Relaxed structures: C2/m Ti8Se3(001) on P-3m1 NiTe2(0001)

3 cells of Ti8Se3(001) on 10 of NiTe2(0001), with [010] along [5-4-10]; the film is strained by +1.9% and −3.8% in the plane and +1.2% along its normal. The learned potential PET-MAD placed the film on the substrate, for up to three pairs of terminations. DFT then relaxed up to 6 Å on each side of the interface, with the rest of the substrate held and the rest of the film rigid, and the same atoms of each slab alone.

The interface (30 Ni, 36 Se, 60 Te and 96 Ti atoms), relaxed in r2SCAN+rVV10:
222
Lattice="-1.9245 10.0001 0 -11.5471 -6.6667 0 0 0 44.8" pbc="T T F"
Te -11.547 -2.228 6.569
Te -7.698 -2.228 6.569
Te -9.623 1.106 6.569
Te -5.774 1.106 6.569
Te -1.925 1.106 6.569
Te -11.547 4.439 6.569
Te -7.698 4.439 6.569
Te -3.849 4.439 6.569
Te -5.774 7.772 6.569
Te -1.925 7.772 6.569
Ni -9.622 -3.341 7.896
Ni -11.546 -0.007 7.896
Ni -7.697 -0.007 7.896
Ni -3.848 -0.007 7.896
Ni -9.622 3.326 7.896
Ni -5.773 3.326 7.896
Ni -1.924 3.326 7.896
Ni -7.697 6.659 7.896
Ni -3.848 6.659 7.896
Ni -1.924 9.993 7.896
Te -11.548 -4.45 9.174
Te -9.624 -1.116 9.174
Te -5.775 -1.116 9.174
Te -11.548 2.217 9.174
Te -7.699 2.217 9.174
Te -3.85 2.217 9.174
Te -9.624 5.55 9.174
Te -5.775 5.55 9.174
Te -1.926 5.55 9.174
Te -3.85 8.884 9.174
Te -9.623 -5.556 11.908
Te -11.547 -2.222 11.908
Te -7.698 -2.222 11.908
Te -3.849 -2.222 11.908
Te -9.623 1.111 11.908
Te -5.774 1.111 11.908
Te -1.925 1.111 11.908
Te -7.698 4.445 11.908
Te -3.849 4.444 11.908
Te -1.925 7.778 11.908
Ni -9.623 -3.333 13.21
Ni -5.774 -3.333 13.21
Ni -11.547 0 13.21
Ni -7.698 0 13.21
Ni -3.849 0 13.21
Ni 0 0 13.21
Ni -9.623 3.333 13.21
Ni -5.774 3.333 13.21
Ni -1.925 3.333 13.21
Ni -3.849 6.667 13.21
Te -11.547 -4.444 14.513
Te -7.698 -4.444 14.513
Te -9.623 -1.111 14.513
Te -5.774 -1.111 14.513
Te -1.924 -1.111 14.513
Te -11.547 2.222 14.513
Te -7.698 2.222 14.513
Te -3.849 2.222 14.513
Te -5.774 5.556 14.513
Te -1.925 5.556 14.513
Te -2.021 1.154 16.873
Te -1.846 7.897 16.936
Te -4.081 4.535 17.02
Te -11.536 -2.166 17.082
Te -9.636 -5.406 17.155
Te -9.633 1.29 17.435
Te -6.085 0.909 17.566
Te -7.879 4.493 17.644
Te -6.107 7.569 17.565
Te -7.631 -2.202 17.879
Ni -0.042 0.088 18.236
Ni -2.051 3.32 18.201
Ni -3.82 6.728 18.151
Ni -3.867 -0.021 18.302
Ni -5.835 3.291 18.253
Ni -11.62 0.043 18.437
Ni -9.762 -3.374 18.697
Ni -9.931 3.452 18.718
Ni -8.029 0.013 18.908
Ni -7.805 6.534 19.288
Te -4.027 2.177 19.448
Te -3.794 8.864 19.381
Te -2.047 5.529 19.455
Te -11.796 -4.469 19.716
Te -11.709 2.143 20.04
Te -9.918 -1.219 20.085
Te -8.025 -4.566 20.372
Te -7.948 1.324 21.19
Te -5.378 -1.572 21.297
Te -6.478 4.862 21.29
Ti -2.262 8.997 21.934
Se -3.76 7.015 22.046
Se -2.546 0.386 22.062
Se -3.136 3.647 22.072
Ti -1.607 5.591 22.158
Ti -0.97 2.259 22.289
Ti -10.271 2.669 22.518
Ti -9.175 -3.917 22.745
Ti -9.696 -0.496 22.736
Se -10.633 -5.883 23.312
Se -11.271 -2.485 23.34
Ti -6.452 -0.008 23.347
Se -11.904 0.823 23.311
Ti -7.586 6.568 23.327
Ti -3.474 -1.5 23.438
Ti -7.041 3.201 23.358
Ti -4.735 5.174 23.472
Ti -4.083 1.859 23.569
Se -7.936 -2.03 23.918
Se -9.222 4.61 23.905
Se -8.652 1.324 24.152
Ti -2.826 7.152 24.445
Ti -1.548 0.441 24.453
Ti -2.185 3.834 24.479
Ti -11.306 -4.278 25.3
Ti -11.937 -0.914 25.318
Ti -12.585 2.399 25.303
Ti -4.206 0.164 25.61
Ti -4.829 3.51 25.62
Ti -5.472 6.853 25.589
Ti -6.081 -1.802 25.76
Ti -6.706 1.54 25.801
Ti -7.36 4.873 25.759
Ti -8.005 -3.765 25.882
Ti -8.64 -0.454 25.951
Ti -9.293 2.943 25.967
Ti -2.353 2.082 26.465
Ti -2.978 5.433 26.482
Ti -3.618 8.749 26.482
Se -10.144 -2.391 26.565
Se -10.786 0.959 26.585
Se -11.427 4.289 26.565
Se -4.155 -1.497 27.539
Se -4.796 1.836 27.539
Se -5.438 5.169 27.539
Ti -0.366 0.629 27.673
Ti -1.007 3.962 27.673
Ti -1.649 7.295 27.673
Ti -6.294 -0.127 28.168
Ti -6.935 3.206 28.168
Ti -7.577 6.54 28.168
Ti -8.203 -2.113 28.301
Ti -8.845 1.22 28.301
Ti -9.486 4.554 28.301
Ti -10.073 -4.106 28.524
Ti -10.714 -0.773 28.524
Ti -11.356 2.56 28.524
Ti -3 0.434 28.787
Ti -3.641 3.767 28.787
Ti -4.283 7.1 28.787
Ti -1.134 2.306 29.747
Ti -1.776 5.64 29.747
Ti -2.417 8.973 29.747
Se -6.343 -1.851 30.122
Se -6.985 1.483 30.122
Se -7.627 4.816 30.122
Ti -10.229 -5.764 30.649
Ti -10.871 -2.43 30.649
Ti -11.512 0.903 30.649
Ti -7.893 -3.822 30.698
Se -2.939 -1.346 30.727
Ti -8.535 -0.488 30.698
Se -3.581 1.988 30.727
Ti -9.176 2.845 30.698
Se -4.223 5.321 30.727
Ti -5.13 0.031 31.3
Ti -5.771 3.365 31.3
Ti -6.413 6.698 31.3
Se -11.743 -4.263 32.243
Se -12.385 -0.93 32.243
Ti -1.845 0.474 32.159
Se -13.026 2.404 32.243
Ti -2.487 3.808 32.159
Ti -3.129 7.141 32.159
Se -9.067 -2.275 32.497
Se -9.708 1.058 32.497
Se -10.35 4.391 32.497
Ti -6.523 -1.87 32.834
Ti -7.165 1.463 32.834
Ti -7.806 4.797 32.834
Ti -3.687 -1.502 33.201
Ti -4.329 1.832 33.201
Ti -4.97 5.165 33.201
Ti -10.497 -5.793 34.025
Ti -11.138 -2.459 34.025
Ti -11.78 0.874 34.025
Ti -8.075 -3.797 34.343
Ti -8.716 -0.464 34.343
Ti -9.358 2.87 34.343
Ti -1.499 2.281 34.535
Ti -2.141 5.614 34.535
Ti -2.782 8.948 34.535
Ti -5.696 -0.047 34.663
Ti -6.337 3.286 34.663
Ti -6.979 6.619 34.663
Se -3.037 0.323 34.756
Se -3.678 3.656 34.756
Se -4.32 6.989 34.756
Se -9.378 -2.263 36.075
Ti -6.758 -1.919 36.123
Se -10.02 1.07 36.075
Ti -7.399 1.414 36.123
Se -10.661 4.404 36.075
Ti -8.041 4.747 36.123
Ti -10.933 -4.23 36.304
Ti -11.574 -0.896 36.304
Ti -12.216 2.437 36.304
Ti -3.699 -1.481 36.457
Ti -4.341 1.852 36.457
Ti -4.982 5.186 36.457
Ti -1.338 0.491 36.759
Ti -1.979 3.824 36.759
Ti -2.621 7.158 36.759
Ti -7.91 -3.752 37.603
Ti -8.551 -0.418 37.603
Ti -9.193 2.915 37.603
Ti -5.824 -0.057 37.826
Ti -6.465 3.277 37.826
Ti -7.107 6.61 37.826
Se -3.352 0.318 38.294
Se -3.993 3.651 38.294
Se -4.635 6.985 38.294

The strained slab of C2/m Ti8Se3(001) alone (36 Se and 96 Ti atoms), relaxed in r2SCAN+rVV10:
132
Lattice="-1.9245 10.0001 0 -11.5471 -6.6667 0 0 0 30.24" pbc="T T F"
Se -2.749 0.289 6.86
Se -3.39 3.622 6.86
Se -4.032 6.956 6.86
Ti -1.238 2.226 7.362
Ti -1.88 5.559 7.362
Ti -2.521 8.892 7.363
Se -10.754 -5.872 8.263
Ti -9.22 -3.919 8.306
Se -11.395 -2.539 8.263
Ti -9.862 -0.586 8.306
Se -12.036 0.794 8.264
Ti -10.504 2.748 8.306
Ti -3.424 -1.461 8.595
Ti -4.066 1.873 8.595
Ti -4.707 5.206 8.595
Ti -6.133 -0.024 8.739
Ti -6.775 3.309 8.739
Ti -7.416 6.642 8.739
Se -7.78 -1.987 8.876
Se -8.422 1.347 8.876
Se -9.063 4.68 8.876
Ti -1.591 0.484 9.361
Ti -2.233 3.818 9.361
Ti -2.874 7.151 9.361
Ti -11.274 -4.264 10.296
Ti -11.915 -0.931 10.296
Ti -12.556 2.402 10.296
Ti -4.206 0.194 10.682
Ti -4.848 3.527 10.682
Ti -5.489 6.861 10.682
Ti -8.046 -3.759 10.876
Ti -6.112 -1.773 10.873
Ti -8.687 -0.425 10.876
Ti -6.753 1.56 10.873
Ti -9.329 2.908 10.876
Ti -7.395 4.894 10.873
Ti -2.387 2.108 11.465
Ti -3.029 5.441 11.465
Ti -3.67 8.775 11.465
Se -10.161 -2.378 11.62
Se -10.803 0.955 11.62
Se -11.444 4.289 11.62
Se -4.162 -1.486 12.585
Se -4.803 1.847 12.585
Se -5.445 5.18 12.585
Ti -0.373 0.64 12.72
Ti -1.015 3.973 12.72
Ti -1.656 7.306 12.72
Ti -6.301 -0.116 13.214
Ti -6.943 3.218 13.214
Ti -7.584 6.551 13.214
Ti -8.21 -2.102 13.347
Ti -8.852 1.231 13.347
Ti -9.493 4.565 13.347
Ti -10.08 -4.095 13.57
Ti -10.722 -0.762 13.57
Ti -11.363 2.572 13.57
Ti -3.007 0.445 13.834
Ti -3.648 3.778 13.834
Ti -4.29 7.112 13.834
Ti -1.142 2.317 14.793
Ti -1.783 5.651 14.793
Ti -2.425 8.984 14.793
Se -6.351 -1.84 15.168
Se -6.992 1.494 15.168
Se -7.634 4.827 15.168
Ti -10.237 -5.753 15.695
Ti -7.901 -3.811 15.744
Ti -10.878 -2.419 15.695
Ti -8.542 -0.477 15.744
Ti -11.52 0.914 15.695
Ti -9.184 2.856 15.744
Se -2.947 -1.335 15.774
Se -3.588 1.999 15.774
Se -4.23 5.332 15.774
Ti -5.137 0.042 16.347
Ti -5.779 3.376 16.347
Ti -6.42 6.709 16.347
Ti -1.853 0.485 17.206
Ti -2.494 3.819 17.206
Ti -3.136 7.152 17.206
Se -11.751 -4.252 17.289
Se -12.392 -0.919 17.289
Se -13.034 2.415 17.289
Se -9.074 -2.264 17.543
Se -9.716 1.069 17.543
Se -10.357 4.402 17.543
Ti -6.531 -1.859 17.88
Ti -7.172 1.475 17.88
Ti -7.814 4.808 17.88
Ti -3.694 -1.491 18.247
Ti -4.336 1.843 18.247
Ti -4.977 5.176 18.247
Ti -10.504 -5.781 19.071
Ti -11.145 -2.448 19.071
Ti -11.787 0.885 19.071
Ti -8.082 -3.786 19.39
Ti -8.724 -0.453 19.39
Ti -9.365 2.881 19.39
Ti -1.506 2.292 19.581
Ti -2.148 5.626 19.581
Ti -2.789 8.959 19.581
Ti -5.703 -0.036 19.71
Ti -6.344 3.297 19.71
Ti -6.986 6.63 19.71
Se -3.044 0.334 19.803
Se -3.686 3.667 19.803
Se -4.327 7.001 19.803
Se -9.385 -2.252 21.121
Se -10.027 1.081 21.121
Se -10.668 4.415 21.121
Ti -6.765 -1.908 21.17
Ti -7.407 1.425 21.17
Ti -8.048 4.758 21.17
Ti -10.94 -4.218 21.35
Ti -11.582 -0.885 21.35
Ti -12.223 2.448 21.35
Ti -3.707 -1.47 21.503
Ti -4.348 1.864 21.503
Ti -4.99 5.197 21.503
Ti -1.345 0.502 21.805
Ti -1.987 3.835 21.805
Ti -2.628 7.169 21.805
Ti -7.917 -3.741 22.65
Ti -8.558 -0.407 22.65
Ti -9.2 2.926 22.65
Ti -5.831 -0.046 22.872
Ti -6.473 3.288 22.872
Ti -7.114 6.621 22.872
Se -3.359 0.329 23.341
Se -4 3.663 23.341
Se -4.642 6.996 23.341
